Relaxed structures: I4/mmm In(101) on F-43m GaSb(110)

11 cells of In(101) on 4 of GaSb(110), with [1-2-1] along [1-10]; the film is strained by +3.4% and −2.6% in the plane and −0.3% along its normal. The learned potential PET-MAD placed the film on the substrate, for up to three pairs of terminations. DFT then relaxed up to 6 Å on each side of the interface, with the rest of the substrate held and the rest of the film rigid, and the same atoms of each slab alone.

The interface (Ga44In55Sb44), relaxed in r2SCAN+rVV10:
143
Lattice="8.6404 0 0 0 12.2194 0 0 0 50.4" pbc="T T F"
Sb 2.155 1.736 7.555
Sb 6.475 1.736 7.555
Sb 2.155 7.846 7.555
Sb 6.475 7.846 7.555
Ga 4.313 0.458 8.335
Ga 8.633 0.458 8.335
Ga 4.313 6.568 8.335
Ga 8.633 6.568 8.335
Ga 2.165 3.026 9.893
Ga 6.485 3.026 9.893
Ga 2.165 9.136 9.893
Ga 6.485 9.136 9.893
Sb 0.003 4.568 10.02
Sb 4.323 4.568 10.02
Sb 0.003 10.677 10.02
Sb 4.323 10.677 10.02
Sb 2.163 1.552 12.127
Sb 6.483 1.552 12.127
Sb 2.163 7.662 12.127
Sb 6.483 7.662 12.127
Ga 0.003 0.015 12.163
Ga 4.323 0.015 12.163
Ga 0.003 6.124 12.163
Ga 4.323 6.124 12.163
Ga 2.16 3.055 14.309
Ga 6.48 3.055 14.309
Sb 0 4.582 14.309
Sb 4.32 4.582 14.309
Ga 2.16 9.165 14.309
Ga 6.48 9.165 14.309
Sb 0 10.692 14.309
Sb 4.32 10.692 14.309
Ga 0 0 16.469
Ga 4.32 0 16.469
Sb 2.16 1.527 16.469
Sb 6.48 1.527 16.469
Ga 0 6.11 16.469
Ga 4.32 6.11 16.469
Sb 2.16 7.637 16.469
Sb 6.48 7.637 16.469
Ga 2.16 3.055 18.629
Ga 6.48 3.055 18.629
Sb 0 4.582 18.629
Sb 4.32 4.582 18.629
Ga 2.16 9.165 18.629
Ga 6.48 9.165 18.629
Sb 0 10.692 18.629
Sb 4.32 10.692 18.629
Ga 0 0 20.789
Ga 4.32 0 20.789
Sb 2.16 1.527 20.789
Sb 6.48 1.527 20.789
Ga 0 6.11 20.789
Ga 4.32 6.11 20.789
Sb 2.16 7.637 20.789
Sb 6.48 7.637 20.789
Ga 2.16 3.055 22.949
Ga 6.48 3.055 22.949
Sb 0 4.582 22.949
Sb 4.32 4.582 22.949
Ga 2.16 9.165 22.949
Ga 6.48 9.165 22.949
Sb 0 10.692 22.949
Sb 4.32 10.692 22.949
Ga 8.639 0.003 25.124
Sb 2.159 1.533 25.109
Sb 6.465 1.52 25.109
Ga 0.021 6.085 25.117
Ga 4.312 6.105 25.123
Sb 2.155 7.637 25.102
Sb 6.495 7.604 25.093
Ga 4.304 12.216 25.1
Ga 6.457 3.092 27.23
Ga 6.5 9.166 27.208
Sb 4.312 10.642 27.226
Ga 2.193 3.027 27.293
Sb 0.015 4.553 27.28
Sb 4.311 4.624 27.326
Ga 2.106 9.16 27.259
Sb 8.619 10.731 27.319
Sb 2.254 1.429 29.435
Sb 2.052 7.618 29.429
Ga 4.49 12.11 29.426
Sb 6.545 1.656 29.459
Ga 8.489 6.01 29.514
Ga 4.31 6.184 29.502
Sb 6.443 7.788 29.474
Ga 0.002 12.21 29.547
In 5.386 10.22 31.311
In 7.657 4.082 31.428
In 2.08 2.939 31.899
In 4.451 4.919 31.888
In 1.93 9.225 31.871
In 8.264 11.206 32.026
In 5.276 2.033 32.142
In 7.605 8.113 32.294
In 1.33 6.019 32.44
In 3.103 12.077 32.535
In 4.439 7.829 32.981
In 8.243 1.731 33.574
In 5.799 3.927 34.734
In 7.238 10.311 34.785
In 5.444 0.698 34.869
In 2.637 2.423 34.852
In 0.186 4.522 34.882
In 3.287 5.734 34.927
In 1.288 8.305 34.864
In 6.688 7.037 34.963
In 4.125 9.967 34.983
In 1.446 11.699 35.013
In 6.878 0.343 37.578
In 1.38 1.454 37.578
In 4.522 2.565 37.578
In 7.664 3.676 37.578
In 2.166 4.787 37.578
In 5.308 5.898 37.578
In 8.45 7.008 37.578
In 2.951 8.119 37.578
In 6.093 9.23 37.578
In 0.595 10.341 37.578
In 3.736 11.452 37.578
In 0.101 0.017 40.192
In 3.243 1.127 40.192
In 6.385 2.238 40.192
In 0.887 3.349 40.192
In 4.029 4.46 40.192
In 7.17 5.571 40.192
In 1.672 6.682 40.192
In 4.814 7.793 40.192
In 7.956 8.903 40.192
In 2.458 10.014 40.192
In 5.6 11.125 40.192
In 5.127 0.778 42.88
In 8.269 1.889 42.88
In 2.771 2.999 42.88
In 5.912 4.11 42.88
In 0.414 5.221 42.88
In 3.556 6.332 42.88
In 6.698 7.443 42.88
In 1.2 8.554 42.88
In 4.341 9.665 42.88
In 7.483 10.775 42.88
In 1.985 11.886 42.88

The strained slab of I4/mmm In(101) alone (In55), relaxed in r2SCAN+rVV10:
55
Lattice="8.6404 0 0 0 12.2194 0 0 0 24" pbc="T T F"
In 3.014 0.716 6.74
In 6.158 1.818 6.739
In 0.657 2.94 6.741
In 3.806 4.043 6.743
In 6.941 5.16 6.741
In 1.45 6.267 6.741
In 4.583 7.38 6.739
In 7.732 8.485 6.741
In 2.232 9.606 6.737
In 5.375 10.708 6.737
In 8.515 11.822 6.737
In 4.968 0.458 9.379
In 8.112 1.569 9.378
In 2.613 2.682 9.38
In 5.758 3.79 9.379
In 0.258 4.906 9.38
In 3.401 6.015 9.38
In 6.541 7.125 9.38
In 1.044 8.238 9.378
In 4.185 9.348 9.379
In 7.325 10.458 9.377
In 1.826 11.567 9.379
In 6.872 0.234 12.002
In 1.374 1.345 12.002
In 4.516 2.456 12.002
In 7.658 3.567 12.002
In 2.16 4.678 12.002
In 5.302 5.788 12.002
In 8.444 6.899 12.002
In 2.945 8.01 12.002
In 6.087 9.121 12.002
In 0.589 10.232 12.002
In 3.731 11.343 12.002
In 3.237 1.018 14.616
In 6.379 2.129 14.616
In 0.881 3.24 14.616
In 4.022 4.351 14.616
In 7.165 5.462 14.616
In 1.666 6.573 14.616
In 4.808 7.684 14.616
In 7.95 8.794 14.616
In 2.452 9.905 14.616
In 5.594 11.016 14.616
In 0.095 12.127 14.616
In 5.121 0.669 17.304
In 8.263 1.78 17.304
In 2.764 2.89 17.304
In 5.906 4.001 17.304
In 0.408 5.112 17.304
In 3.55 6.223 17.304
In 6.692 7.334 17.304
In 1.194 8.445 17.304
In 4.335 9.555 17.304
In 7.477 10.666 17.304
In 1.979 11.777 17.304
